Relaxed structures from a DFT study of Mg on Al's site in LaAlO3 (R-3c)

They can include metastable forms and reference structures, such as a clean host or a free molecule. Learned potentials proposed many of the starting structures, and made any amorphous part.

A periodic cell (Al31La32MgO96, charge -1), relaxed in HSEsol:
160
Lattice="0 0 -12.9794 0 -12.2856 4.3265 -10.6397 6.1428 4.3265" pbc="T T T"
La -2.657 1.535 -11.895
Al -0.002 -6.14 -10.812
Al -2.656 -1.537 -10.814
O -0.181 -4.612 -9.719
O -3.867 -2.464 -9.716
O -1.229 -2.15 -9.743
O -2.832 0 -9.733
O -6.556 2.163 -9.733
Al -0.001 -3.072 -8.652
Al -2.661 1.536 -8.652
Al -5.303 -3.077 -8.641
Al -7.985 1.553 -8.641
O -1.42 -8.604 -7.581
O -4.076 -8.281 -7.566
O -2.48 -6.141 -7.573
O -4.08 -4.001 -7.564
O -1.424 -3.682 -7.572
La -2.658 -1.533 -7.571
O -6.73 0.623 -7.56
O -1.42 0.615 -7.57
O -4.074 0.917 -7.569
O -7.797 3.078 -7.569
La -5.318 3.066 -7.574
O -9.402 5.219 -7.568
O -5.126 -1.544 -7.54
O -9.402 0.944 -7.54
Al -5.318 -9.211 -6.491
Al -0.004 -9.214 -6.493
Al -2.661 -4.607 -6.489
Al -5.318 -0.001 -6.486
Al -0.004 -0.004 -6.488
Al -7.981 4.607 -6.489
La -0.004 -12.28 -5.405
O -1.247 -10.131 -5.41
O -3.901 -9.829 -5.408
O -5.492 -7.677 -5.405
La -2.663 -7.681 -5.408
O -0.195 -7.67 -5.438
O -9.215 -5.531 -5.393
O -3.898 -5.532 -5.406
O -6.56 -5.229 -5.412
O -1.242 -5.213 -5.415
La -10.635 -3.067 -5.408
O -8.146 -3.075 -5.402
La -5.327 -3.069 -5.408
O -2.841 -3.073 -5.406
O -6.564 -0.913 -5.402
O -1.245 -0.933 -5.412
O -9.227 -0.623 -5.407
O -3.901 -0.61 -5.397
La -7.98 1.529 -5.408
O -5.49 1.538 -5.407
La -2.664 1.537 -5.409
O -9.217 3.681 -5.406
Al -5.321 -6.143 -4.326
Al -0.018 -6.137 -4.338
Al -7.981 -1.536 -4.326
Al -2.661 -1.536 -4.326
Al -5.321 3.071 -4.326
O -1.454 -6.75 -3.262
O -5.141 -4.602 -3.259
O -6.746 2.46 -3.259
O -2.49 -9.214 -3.245
O -4.093 -7.064 -3.236
O -6.744 -6.752 -3.246
O -10.471 -4.609 -3.245
La -7.982 -4.6 -3.244
La -2.662 -4.603 -3.243
O -1.421 -2.45 -3.242
O -6.734 -2.448 -3.245
O -9.398 -2.159 -3.25
O -4.075 -2.153 -3.245
La -10.634 -0.003 -3.244
O -7.815 0.003 -3.25
La -5.326 -0.004 -3.244
O -2.481 0.002 -3.246
La 0 -0.004 -3.244
O -4.083 2.147 -3.242
O -9.401 2.158 -3.24
O -10.47 4.606 -3.247
La -7.984 4.605 -3.243
Al -2.666 -7.678 -2.164
Al -5.32 -3.074 -2.166
Al -0.003 -3.067 -2.161
Al -7.978 1.538 -2.166
Al -2.661 1.536 -2.163
O -0.198 -10.776 -1.063
O -3.905 -8.598 -1.079
O -6.559 -8.29 -1.084
O -1.255 -8.297 -1.085
O -8.164 -6.15 -1.083
La -5.317 -6.144 -1.081
O -2.837 -6.145 -1.077
O -6.559 -4.015 -1.112
O -1.244 -3.99 -1.081
O -9.231 -3.694 -1.091
O -3.902 -3.695 -1.088
O -5.485 -1.543 -1.087
La -2.664 -1.542 -1.078
O -0.184 -1.527 -1.085
O -9.221 0.626 -1.087
O -3.892 0.61 -1.084
O -6.542 0.932 -1.117
La -10.634 3.071 -1.078
O -8.148 3.073 -1.083
La -7.98 -1.536 -1.044
Al -0.014 -9.226 0.012
Al -7.977 -4.625 -0.011
Al -2.661 -4.607 0.001
Al -5.307 0.012 -0.011
Al -0.001 0 0.001
Al -7.981 4.607 0.001
O -7.782 -3.143 1.032
O -9.476 -0.903 1.037
O -6.689 -0.557 1.032
O -1.43 -9.824 1.085
O -5.138 -7.687 1.086
La -2.657 -7.673 1.079
O -6.73 -5.559 1.069
O -1.42 -5.519 1.089
O -9.405 -5.235 1.081
O -4.078 -5.224 1.082
La -10.621 -3.057 1.095
La -5.343 -3.061 1.095
O -2.485 -3.069 1.078
La -0.005 -3.07 1.082
O -4.067 -0.917 1.086
O -1.417 -0.616 1.08
O -10.475 1.548 1.081
La -7.979 1.512 1.095
O -5.123 1.562 1.064
O -6.739 3.692 1.086
O -9.402 3.993 1.078
Al -5.319 -6.147 2.162
Mg -7.981 -1.536 2.164
O -1.238 -11.361 3.243
La -5.321 -9.211 3.245
O -2.84 -9.216 3.247
O -6.56 -7.065 3.249
O -1.246 -7.062 3.246
O -9.222 -6.763 3.242
O -3.901 -6.764 3.243
La -7.982 -4.583 3.232
O -5.486 -4.619 3.247
La -2.66 -4.611 3.244
La -10.618 -0.011 3.232
La -5.341 -0.014 3.233
O -9.272 -2.515 3.295
O -6.485 -2.168 3.29
O -8.179 0.072 3.295
O -9.231 2.487 3.259
Al -2.661 -7.679 4.327
O -7.813 -6.145 5.41
La -5.328 -6.142 5.406
O -9.419 -4.003 5.444
O -6.74 -3.697 5.414
O -10.476 -1.529 5.414
La -7.981 -1.535 5.371
Al -7.983 -4.609 6.494
La -7.977 -7.676 7.57
